Relaxed structures from a DFT study of Mo(CH3C(CH2)(CH3)N) adsorbed on Si-terminated hexagonal MoSi2(10-11)

They can include metastable forms and reference structures, such as a clean host or a free molecule. Learned potentials proposed many of the starting structures, and made any amorphous part.

A slab (C4H8Mo19NSi42), relaxed in rev-vdW-DF2 with the first 27 atoms held:
74
Lattice="10.3614 0 0 -1.1248 10.3002 0 0 0 25" pbc="T T F"
Si 4.466 0.665 6
Si 9.451 2.389 6.018
Si 7.545 4.098 6
Si 2.169 5.822 6.018
Si 0.262 7.532 6
Si 5.248 9.255 6.018
Si 1.502 1.751 6.596
Si 4.58 5.184 6.596
Si 7.659 8.617 6.596
Si 7.383 1.099 7.139
Mo 5.476 2.832 7.148
Si 0.1 4.532 7.139
Mo 8.555 6.265 7.148
Si 3.179 7.965 7.139
Mo 1.273 9.699 7.148
Mo 9.818 0.487 7.717
Mo 2.536 3.92 7.717
Mo 5.614 7.354 7.717
Si 3.408 1.566 8.296
Mo 8.417 3.292 8.287
Si 6.487 4.999 8.296
Mo 1.134 6.726 8.287
Si -0.796 8.433 8.296
Mo 4.213 10.159 8.287
Si 0.491 2.657 8.839
Si 3.57 6.09 8.839
Si 6.649 9.524 8.839
Si 1.388 0.368 9.388
Si 6.355 2.111 9.411
Si 4.464 3.8 9.361
Si 9.44 5.522 9.415
Si 7.547 7.24 9.387
Si 2.175 8.974 9.427
Si 8.768 1.482 10.06
Si 1.484 4.892 10.057
Si 4.568 8.326 10.065
Mo 2.356 2.548 10.487
Mo 5.427 5.973 10.483
Si 0.095 7.687 10.496
Si 4.241 0.798 10.588
Si 7.369 4.251 10.568
Mo 8.478 9.422 10.583
Mo 6.687 0.214 11.133
Mo 2.506 7.035 11.136
Mo 9.798 3.629 11.165
Mo 5.281 3.044 11.615
Mo 8.348 6.465 11.62
Mo 1.083 9.91 11.64
Si 3.4 4.717 11.813
Si 6.415 8.104 11.815
Si 0.289 1.252 11.856
Si 0.395 5.851 12.21
Si 7.7 2.425 12.272
Si 3.426 8.955 12.387
Si -0.711 8.403 12.712
Si 8.603 0.173 12.814
Si 1.446 3.564 12.826
Si 6.346 5.12 12.816
Si 2.912 1.77 12.915
Si 4.626 6.816 12.895
Mo 5.241 0.806 13.253
N 6.283 0.7 14.663
H 7.094 8.902 14.69
C 7.381 9.967 14.659
H 8.399 2.42 15.005
H 8.371 10.056 15.136
C 7.463 0.497 15.472
C 8.044 1.86 15.884
H 7.274 2.463 16.386
H 5.454 9.05 16.426
H 8.891 1.718 16.571
C 5.922 9.999 16.722
H 6.327 0.276 17.319
H 6.805 9.782 17.341

A slab (C4H8Mo19NSi42), relaxed in rev-vdW-DF2 with the first 27 atoms held:
74
Lattice="10.3614 0 0 -1.1248 10.3002 0 0 0 25" pbc="T T F"
Si 4.466 0.665 6
Si 9.451 2.389 6.018
Si 7.545 4.098 6
Si 2.169 5.822 6.018
Si 0.262 7.532 6
Si 5.248 9.255 6.018
Si 1.502 1.751 6.596
Si 4.58 5.184 6.596
Si 7.659 8.617 6.596
Si 7.383 1.099 7.139
Mo 5.476 2.832 7.148
Si 0.1 4.532 7.139
Mo 8.555 6.265 7.148
Si 3.179 7.965 7.139
Mo 1.273 9.699 7.148
Mo 9.818 0.487 7.717
Mo 2.536 3.92 7.717
Mo 5.614 7.354 7.717
Si 3.408 1.566 8.296
Mo 8.417 3.292 8.287
Si 6.487 4.999 8.296
Mo 1.134 6.726 8.287
Si -0.796 8.433 8.296
Mo 4.213 10.159 8.287
Si 0.491 2.657 8.839
Si 3.57 6.09 8.839
Si 6.649 9.524 8.839
Si 1.39 0.381 9.384
Si 6.389 2.075 9.403
Si 4.491 3.781 9.364
Si 9.415 5.535 9.424
Si 7.535 7.242 9.383
Si 2.16 8.973 9.402
Si 1.422 4.908 10.049
Si 8.794 1.478 10.085
Si 4.571 8.342 10.072
Mo 2.394 2.57 10.537
Mo 5.417 5.955 10.508
Mo 8.5 9.419 10.488
Si 4.284 0.812 10.559
Si 7.387 4.231 10.562
Si 0.032 7.687 10.558
Mo 2.456 7.122 11.136
Mo 6.709 0.182 11.18
Mo 9.831 3.61 11.21
Si 3.362 4.808 11.527
Mo 5.302 2.998 11.644
Mo 8.313 6.46 11.623
Mo 1.047 9.877 11.614
Si 0.274 1.22 11.872
Si 6.456 8.115 11.916
Si 3.478 9.304 12.242
Si 7.699 2.388 12.252
Si 0.337 5.92 12.269
Si 4.442 6.917 12.738
Si 6.334 5.073 12.832
Si 9.349 8.576 12.829
Si 8.765 0.01 12.872
Si 1.365 3.561 12.889
Si 3.049 1.422 12.973
Mo 3.68 3.662 13.607
N 4.885 5.615 13.902
C 4.826 5.544 15.419
H 2.763 6.25 15.443
C 4.425 4.077 15.604
H 6.969 5.241 15.664
H 6.461 6.949 15.745
H 3.982 7.541 15.655
H 5.296 3.42 15.775
C 3.734 6.496 15.904
C 6.177 5.919 16.02
H 3.673 3.894 16.387
H 3.627 6.42 16.995
H 6.134 5.846 17.117

A slab (C4H8Mo19NSi42), relaxed in rev-vdW-DF2 with the first 27 atoms held:
74
Lattice="10.3614 0 0 -1.1248 10.3002 0 0 0 25" pbc="T T F"
Si 4.466 0.665 6
Si 9.451 2.389 6.018
Si 7.545 4.098 6
Si 2.169 5.822 6.018
Si 0.262 7.532 6
Si 5.248 9.255 6.018
Si 1.502 1.751 6.596
Si 4.58 5.184 6.596
Si 7.659 8.617 6.596
Si 7.383 1.099 7.139
Mo 5.476 2.832 7.148
Si 0.1 4.532 7.139
Mo 8.555 6.265 7.148
Si 3.179 7.965 7.139
Mo 1.273 9.699 7.148
Mo 9.818 0.487 7.717
Mo 2.536 3.92 7.717
Mo 5.614 7.354 7.717
Si 3.408 1.566 8.296
Mo 8.417 3.292 8.287
Si 6.487 4.999 8.296
Mo 1.134 6.726 8.287
Si -0.796 8.433 8.296
Mo 4.213 10.159 8.287
Si 0.491 2.657 8.839
Si 3.57 6.09 8.839
Si 6.649 9.524 8.839
Si 1.422 0.342 9.366
Si 6.33 2.098 9.402
Si 4.463 3.813 9.353
Si 9.448 5.546 9.394
Si 7.545 7.247 9.384
Si 2.175 8.934 9.416
Si 8.681 1.456 10.011
Si 1.488 4.9 10.086
Si 4.582 8.341 10.086
Si 4.3 0.794 10.548
Si 7.327 4.257 10.532
Mo 5.42 5.99 10.48
Mo 2.336 2.517 10.579
Si 0.089 7.661 10.594
Mo 8.555 9.428 10.562
Mo 9.724 3.676 11.123
Mo 6.728 0.175 11.186
Mo 2.508 7.024 11.213
Si 0.236 1.343 11.453
Mo 5.264 3.021 11.564
Mo 8.332 6.414 11.6
Mo 1.095 9.9 11.666
Si 3.44 4.702 11.804
Si 6.434 8.065 11.868
Si 7.629 2.485 12.22
Si 0.403 5.783 12.27
Si 3.47 9.28 12.271
Si 3.48 1.65 12.826
Si 6.28 5.099 12.807
Si 8.503 0.065 12.898
Si 1.107 3.227 12.859
Si 4.601 6.871 12.886
Si 9.189 8.23 12.961
Mo 0.418 0.235 13.545
N 0.933 2.112 14.216
C 3.347 2.184 14.677
H 3.607 3.258 14.689
H 0.995 10.078 14.982
H 4.14 1.663 15.242
C 1.946 1.963 15.285
C 1.809 0.51 15.773
H 0.775 0.298 16.115
H 1.714 3.978 16.051
C 1.667 2.944 16.425
H 2.476 0.285 16.618
H 0.663 2.776 16.845
H 2.413 2.831 17.227

A slab (C4H8Mo19NSi42), relaxed in rev-vdW-DF2 with the first 27 atoms held:
74
Lattice="10.3614 0 0 -1.1248 10.3002 0 0 0 25" pbc="T T F"
Si 4.466 0.665 6
Si 9.451 2.389 6.018
Si 7.545 4.098 6
Si 2.169 5.822 6.018
Si 0.262 7.532 6
Si 5.248 9.255 6.018
Si 1.502 1.751 6.596
Si 4.58 5.184 6.596
Si 7.659 8.617 6.596
Si 7.383 1.099 7.139
Mo 5.476 2.832 7.148
Si 0.1 4.532 7.139
Mo 8.555 6.265 7.148
Si 3.179 7.965 7.139
Mo 1.273 9.699 7.148
Mo 9.818 0.487 7.717
Mo 2.536 3.92 7.717
Mo 5.614 7.354 7.717
Si 3.408 1.566 8.296
Mo 8.417 3.292 8.287
Si 6.487 4.999 8.296
Mo 1.134 6.726 8.287
Si -0.796 8.433 8.296
Mo 4.213 10.159 8.287
Si 0.491 2.657 8.839
Si 3.57 6.09 8.839
Si 6.649 9.524 8.839
Si 1.382 0.375 9.39
Si 6.37 2.093 9.414
Si 4.472 3.799 9.362
Si 9.443 5.545 9.429
Si 7.545 7.242 9.371
Si 2.147 8.976 9.413
Si 8.775 1.463 10.063
Si 1.471 4.918 10.082
Si 4.555 8.338 10.077
Si 4.298 0.81 10.545
Si 7.371 4.277 10.545
Mo 5.399 5.98 10.518
Mo 8.513 9.414 10.469
Mo 2.344 2.551 10.575
Si 0.071 7.673 10.599
Mo 2.496 7.065 11.126
Mo 6.72 0.172 11.189
Mo 9.761 3.603 11.156
Mo 5.294 3.004 11.562
Mo 8.329 6.502 11.606
Mo 1.066 9.913 11.621
Si 0.274 1.233 11.822
Si 3.455 4.693 11.82
Si 6.424 8.098 11.85
Si 7.685 2.421 12.197
Si 3.456 9.277 12.244
Si 0.33 5.886 12.382
Si 1.312 3.606 12.728
Si 3.375 1.609 12.794
Si 6.431 5.068 12.767
Si 9.384 8.592 12.818
Si 7.63 10.25 12.827
Si 4.426 6.876 12.877
Mo 2.341 5.671 13.75
N 1.828 3.867 14.37
C 3.519 2.099 14.668
H 4.444 2.697 14.718
H 0.881 1.35 14.869
H 3.708 1.159 15.216
C 2.365 2.884 15.328
C 1.224 1.942 15.732
H 0.37 2.517 16.119
H 3.676 4.367 16.241
H 1.566 1.245 16.513
C 2.894 3.65 16.549
H 2.076 4.201 17.039
H 3.344 2.966 17.282

A slab (C4H8Mo19NSi42), relaxed in rev-vdW-DF2 with the first 27 atoms held:
74
Lattice="10.3614 0 0 -1.1248 10.3002 0 0 0 25" pbc="T T F"
Si 4.466 0.665 6
Si 9.451 2.389 6.018
Si 7.545 4.098 6
Si 2.169 5.822 6.018
Si 0.262 7.532 6
Si 5.248 9.255 6.018
Si 1.502 1.751 6.596
Si 4.58 5.184 6.596
Si 7.659 8.617 6.596
Si 7.383 1.099 7.139
Mo 5.476 2.832 7.148
Si 0.1 4.532 7.139
Mo 8.555 6.265 7.148
Si 3.179 7.965 7.139
Mo 1.273 9.699 7.148
Mo 9.818 0.487 7.717
Mo 2.536 3.92 7.717
Mo 5.614 7.354 7.717
Si 3.408 1.566 8.296
Mo 8.417 3.292 8.287
Si 6.487 4.999 8.296
Mo 1.134 6.726 8.287
Si -0.796 8.433 8.296
Mo 4.213 10.159 8.287
Si 0.491 2.657 8.839
Si 3.57 6.09 8.839
Si 6.649 9.524 8.839
Si 1.389 0.368 9.379
Si 6.36 2.086 9.424
Si 4.487 3.807 9.354
Si 9.446 5.542 9.429
Si 7.549 7.242 9.368
Si 2.157 8.98 9.411
Si 8.765 1.465 10.052
Si 1.468 4.914 10.108
Si 4.556 8.35 10.085
Mo 2.384 2.558 10.502
Si 7.36 4.255 10.549
Mo 5.406 5.989 10.505
Mo 8.51 9.417 10.471
Si 4.272 0.83 10.629
Si 0.066 7.658 10.602
Mo 9.779 3.601 11.141
Mo 2.492 7.078 11.119
Mo 6.713 0.167 11.185
Mo 5.309 3.048 11.58
Mo 8.337 6.497 11.615
Mo 1.035 9.915 11.624
Si 0.234 1.26 11.837
Si 3.424 4.693 11.774
Si 6.454 8.118 11.84
Si 7.71 2.384 12.207
Si 3.451 9.25 12.237
Si 0.325 5.851 12.424
Si 6.424 5.144 12.739
Si 1.318 3.547 12.821
Si 9.368 8.584 12.813
Si 7.636 10.281 12.845
Si 4.442 6.846 12.852
Si 2.693 1.647 12.966
H 4.921 2.816 13.708
Mo 2.49 5.598 13.839
C 4.09 2.214 14.18
H 4.59 1.306 14.559
N 3.055 4.329 14.932
C 3.627 3.087 15.393
H 1.696 2.089 15.648
H 5.598 3.992 15.646
C 2.593 2.324 16.239
C 4.862 3.438 16.247
H 3.027 1.383 16.612
H 5.33 2.518 16.626
H 2.288 2.938 17.098
H 4.568 4.065 17.1
